Relaxed structures from a DFT study of the aqueous equilibrium [Si(C2O4)2(H2O)2] ⇌ [Si(C2O4)2(OH)(H2O)]⁻ + H⁺; ligand, in any protonation state: oxalate

They can include metastable forms and fragments. Learned potentials proposed many of the starting structures.

A dissolved species (4 C, 4 H, 10 O and 1 Si atoms, singlet), relaxed in B3LYP-D4 in a continuum of water:
19
pbc="F F F"
Si -0.109 0.104 0.072
O 1.366 -0.663 0.659
C 1.188 -1.803 1.284
O 2.056 -2.507 1.746
C -0.326 -2.142 1.356
O -1.033 -1.192 0.769
O -0.779 -3.131 1.877
O 0.003 -0.659 -1.514
C 0.629 0.045 -2.428
O 0.834 -0.291 -3.572
C 1.084 1.405 -1.835
O 0.716 1.494 -0.568
O 1.681 2.253 -2.45
O -0.231 1.045 1.671
O -1.736 0.85 -0.42
H 0.141 1.945 1.73
H -1.046 1.009 2.207
H -2.572 0.42 -0.158
H -1.865 1.817 -0.424

A dissolved species (4 C, 6 H, 11 O and 1 Si atoms, singlet), relaxed in B3LYP-D4 in a continuum of water:
22
pbc="F F F"
Si 0.882 -0.092 -0.108
O -0.683 -0.769 0.39
C -1.913 -0.435 0.122
O -2.3 0.49 -0.561
C -2.931 -1.393 0.801
O -2.403 -2.356 1.536
O -4.122 -1.255 0.657
O 0.413 0.096 -1.807
C -0.067 1.267 -2.145
O -0.44 1.593 -3.25
C -0.086 2.212 -0.918
O -0.473 3.359 -0.949
O 0.386 1.592 0.14
O 2.588 0.631 -0.499
O 1.615 -1.579 -0.25
O 1.356 0.011 1.707
H 3.338 0.009 -0.506
H 1.025 -2.344 -0.29
H 2.877 1.454 -0.064
H 1.49 -0.83 2.181
H -1.425 -2.288 1.52
H 0.874 0.624 2.292

A dissolved species (4 C, 6 H, 11 O and 1 Si atoms, singlet), relaxed in B3LYP-D4 in a continuum of water:
22
pbc="F F F"
Si 0.966 0.051 0.062
O -0.534 -0.884 -0.047
C -1.732 -0.565 -0.431
O -2.116 0.52 -0.823
C -2.744 -1.738 -0.363
O -2.215 -2.862 0.087
O -3.898 -1.59 -0.698
O 0.781 0.821 -1.524
C 0.195 1.992 -1.528
O -0.027 2.676 -2.504
C -0.178 2.411 -0.084
O -0.723 3.453 0.201
O 0.193 1.483 0.769
O 2.589 1.002 0.326
O 1.934 -1.211 -0.429
O 1.111 -0.488 1.859
H 3.412 0.49 0.233
H 1.477 -1.961 -0.835
H 2.681 1.585 1.101
H 1.283 -1.434 2.019
H -2.893 -3.566 0.111
H 0.441 -0.185 2.5

A dissolved species with 12 outer waters (4 C, 28 H, 22 O and 1 Si atoms, singlet), relaxed in B3LYP-D4 in a continuum of water:
55
pbc="F F F"
Si -0.408 -0.87 -1.018
O 1.03 -1.975 -0.94
C 0.818 -3.12 -0.362
O 1.634 -4.008 -0.195
C -0.652 -3.22 0.117
O -1.306 -2.135 -0.191
O -1.125 -4.178 0.694
O -0.816 -1.578 -2.631
C -0.367 -0.916 -3.659
O -0.535 -1.195 -4.829
C 0.441 0.321 -3.186
O 0.512 0.347 -1.88
O 0.925 1.153 -3.925
O 0.099 -0.124 0.528
O -1.894 0.106 -1.064
H 0.636 0.789 0.499
H -0.628 -0.026 1.237
H -2.663 -0.203 -0.488
H -1.821 1.175 -0.988
O -1.787 0.198 2.263
H -2.609 -0.11 1.806
H -1.714 -0.316 3.082
O -3.916 -3.354 0.963
H -4.295 -3.622 1.815
H -3.007 -3.718 0.962
O 3.948 1.541 0.551
H 3.904 0.554 0.44
H 4.402 1.681 1.396
O 1.736 -4.239 2.705
H 0.905 -4.561 3.087
H 1.669 -4.454 1.755
O 3.654 -1.151 0.273
H 3.136 -1.33 1.097
H 3.003 -1.312 -0.432
O -1.752 2.575 -0.864
H -1.606 2.751 0.102
H -0.916 2.884 -1.296
O 1.315 2.068 0.532
H 1.162 2.535 -0.327
H 2.299 1.926 0.595
O 0.698 3.319 -1.84
H 0.925 4.265 -2.015
H 0.957 2.813 -2.631
O -3.765 -0.665 0.612
H -3.871 -1.648 0.729
H -4.657 -0.288 0.567
O 1.982 -1.476 2.436
H 1.815 -2.439 2.564
H 1.233 -1.146 1.911
O -1.104 2.888 1.791
H -0.163 2.736 1.57
H -1.41 2.011 2.105
O 1.308 5.956 -2.276
H 2.061 6.25 -1.739
H 0.579 6.539 -2.009

A dissolved species with 12 outer waters (4 C, 30 H, 23 O and 1 Si atoms, singlet), relaxed in B3LYP-D4 in a continuum of water:
58
pbc="F F F"
Si 1.043 0.387 -0.733
O -0.541 -0.361 -1.116
C -1.674 0.099 -1.522
O -1.954 1.252 -1.809
C -2.776 -0.986 -1.619
O -2.325 -2.207 -1.729
O -3.955 -0.671 -1.597
O 1.023 1.364 -2.252
C 0.538 2.566 -2.162
O 0.459 3.382 -3.061
C 0.065 2.846 -0.718
O -0.42 3.912 -0.372
O 0.264 1.817 0.048
O 2.648 1.143 -0.273
O 1.797 -0.927 -1.487
O 0.958 -0.39 0.891
H 3.424 0.508 -0.262
H 2.754 -1.048 -1.323
H 2.683 1.72 0.581
H 1.075 -1.395 0.954
H -3.081 -2.896 -1.812
H 0.208 -0.134 1.538
O 0.415 -3.316 -1.449
H 0.926 -2.482 -1.573
H -0.512 -3.024 -1.522
O 3.984 -2.728 1.403
H 4.43 -3.57 1.227
H 3.022 -2.917 1.297
O -2.934 1.718 2.118
H -2.494 2.598 2.117
H -3.499 1.687 1.311
O -4.172 -3.982 -1.987
H -3.863 -4.865 -1.724
H -4.941 -3.806 -1.42
O -4.623 1.639 -0.079
H -4.418 0.882 -0.668
H -5.532 1.482 0.22
O 2.756 2.623 1.799
H 1.967 2.542 2.407
H 3.53 2.416 2.344
O 0.618 2.455 3.418
H -0.04 3.101 3.073
H 0.183 1.589 3.262
O -0.84 0.188 2.61
H -1.674 0.687 2.36
H -1.116 -0.567 3.151
O -1.353 4.003 2.205
H -1.019 4.065 1.278
H -1.652 4.893 2.445
O 4.356 -0.827 -0.456
H 5.248 -0.813 -0.835
H 4.332 -1.542 0.237
O 1.246 -2.969 1.082
H 0.701 -3.37 1.777
H 0.871 -3.274 0.211
O 1.306 -1.229 -4.231
H 1.092 -2.17 -4.303
H 1.486 -1.094 -3.274

A dissolved species (4 C, 3 H, 10 O and 1 Si atoms, charge -1, singlet), relaxed in B3LYP-D4 in a continuum of water:
18
pbc="F F F"
Si -0.257 0.087 0.398
O -1.619 0.413 -0.702
C -2.065 -0.614 -1.374
O -2.991 -0.603 -2.16
C -1.244 -1.889 -1.037
O -0.312 -1.619 -0.168
O -1.469 -2.975 -1.535
O 1.215 -0.234 1.354
C 2.363 -0.099 0.745
O 3.457 -0.299 1.231
C 2.143 0.368 -0.717
O 0.87 0.515 -0.957
O 3.048 0.563 -1.502
O -1.269 -0.092 1.725
O -0.164 1.949 0.773
H -0.835 -0.361 2.546
H 0.006 2.58 0.05
H -0.878 2.307 1.331

A dissolved species (4 C, 1 H, 9 O and 1 Si atoms, charge -1, singlet), relaxed in B3LYP-D4 in a continuum of water:
15
pbc="F F F"
Si -0.436 -0.011 -0.249
O 0.966 0.653 -0.99
C 1.668 -0.153 -1.78
O 2.658 0.164 -2.387
C 1.02 -1.56 -1.797
O -0.043 -1.559 -1.036
O 1.457 -2.495 -2.429
O -0.291 -0.796 1.273
C -0.392 -0.038 2.36
O -0.328 -0.443 3.493
C -0.605 1.44 1.95
O -0.627 1.531 0.647
O -0.73 2.347 2.743
O -1.88 0.077 -1.004
H -2.437 0.842 -0.793

A dissolved species (4 C, 3 H, 10 O and 1 Si atoms, charge -1, singlet), relaxed in B3LYP-D4 in a continuum of water:
18
pbc="F F F"
Si 1.048 -0.031 0.169
O 2.18 0.461 1.527
C 1.659 0.504 2.715
O 2.218 0.809 3.751
C 0.165 0.102 2.645
O -0.174 -0.164 1.396
O -0.58 0.041 3.594
O -1.608 -1.806 -3.002
C -2.025 -0.789 -2.499
O -3.167 -0.228 -2.858
C -1.282 -0.017 -1.375
O -1.791 0.999 -0.927
O -0.166 -0.567 -1.035
O 1.275 1.392 -0.623
O 1.982 -1.356 -0.112
H -3.313 0.582 -2.325
H 1.905 2.009 -0.221
H 1.675 -1.941 -0.82

A dissolved species with 12 outer waters (4 C, 27 H, 22 O and 1 Si atoms, charge -1, singlet), relaxed in B3LYP-D4 in a continuum of water:
54
pbc="F F F"
Si 0.474 0.708 -0.259
O -1.034 0.891 -1.191
C -1.499 -0.177 -1.756
O -2.547 -0.234 -2.381
C -0.556 -1.385 -1.519
O 0.482 -1.027 -0.84
O -0.8 -2.513 -1.921
O 2.087 0.543 0.472
C 3.119 0.764 -0.292
O 4.282 0.741 0.066
C 2.669 1.095 -1.736
O 1.377 1.114 -1.813
O 3.455 1.309 -2.643
O -0.342 0.294 1.16
O 0.446 2.488 0.094
H 0.159 0.323 2.006
H -0.462 2.962 -0.009
H 0.827 2.727 1.002
O -0.856 -2.878 -5.414
H -1.054 -2.968 -6.357
H -1.726 -2.683 -4.993
O 1.533 2.917 2.435
H 1.362 2.084 2.946
H 1.177 3.643 2.971
O 3.029 -1.381 2.985
H 2.95 -1.881 2.134
H 3.128 -2.058 3.67
O -2.589 -1.163 1.164
H -2.578 -1.776 1.914
H -1.732 -0.661 1.219
O -1.79 3.709 -0.212
H -2.096 4.126 0.608
H -2.543 3.132 -0.516
O 1.112 0.449 3.474
H 0.683 0.243 4.318
H 1.822 -0.238 3.342
O -3.249 -2.33 -4.105
H -3.014 -1.623 -3.464
H -3.917 -1.929 -4.681
O 0.895 -4.237 -0.418
H 0.298 -3.689 -0.973
H 0.323 -4.6 0.276
O 2.976 -2.706 0.584
H 2.208 -3.236 0.258
H 3.725 -3.319 0.566
O -3.869 2.166 -1.066
H -3.508 1.486 -1.664
H -4.148 1.655 -0.265
O 4.361 2.557 2.397
H 3.4 2.748 2.403
H 4.459 1.879 1.705
O -4.568 0.699 1.147
H -4.484 1.223 1.958
H -3.856 0.011 1.211

A dissolved species with 12 outer waters (4 C, 25 H, 21 O and 1 Si atoms, charge -1, singlet), relaxed in B3LYP-D4 in a continuum of water:
51
pbc="F F F"
Si -0.475 -0.648 -0.509
O 0.579 0.292 -1.483
C 1.529 -0.357 -2.144
O 2.327 0.156 -2.887
C 1.418 -1.87 -1.854
O 0.404 -2.097 -1.07
O 2.157 -2.709 -2.332
O -0.063 -1.08 1.102
C -0.336 -0.201 2.055
O -0.068 -0.345 3.224
C -1.036 1.029 1.448
O -1.123 0.89 0.153
O -1.458 1.97 2.091
O -1.887 -1.142 -1.145
H -2.707 -0.622 -0.911
O -2.49 -3.837 -0.953
H -3.407 -3.981 -1.234
H -2.313 -2.886 -1.132
O -3.134 -0.913 2.146
H -2.862 -1.848 2.004
H -3.549 -0.636 1.305
O -4.063 0.154 -0.328
H -4.006 1.114 -0.087
H -4.93 0.023 -0.741
O 1.804 1.441 1.265
H 1.815 1.793 2.179
H 1.794 2.214 0.654
O -2.279 -3.549 1.785
H -2.381 -3.735 0.819
H -2.844 -4.2 2.226
O 1.519 1.99 4.023
H 0.853 1.278 4.013
H 1.013 2.792 4.227
O 1.743 3.488 -0.597
H 2.275 3.179 -1.346
H 0.81 3.458 -0.921
O 5.351 -0.267 -1.195
H 5.189 -0.882 -1.952
H 5.329 0.62 -1.586
O -3.796 2.726 0.562
H -3.563 3.357 -0.136
H -2.983 2.644 1.102
O 3 -0.821 0.253
H 3.821 -0.559 -0.215
H 2.644 0.007 0.649
O 4.752 -2.048 -3.212
H 3.832 -2.29 -2.969
H 5.256 -2.872 -3.137
O -0.898 3.285 -1.369
H -1.432 4.001 -0.994
H -1.133 2.493 -0.846
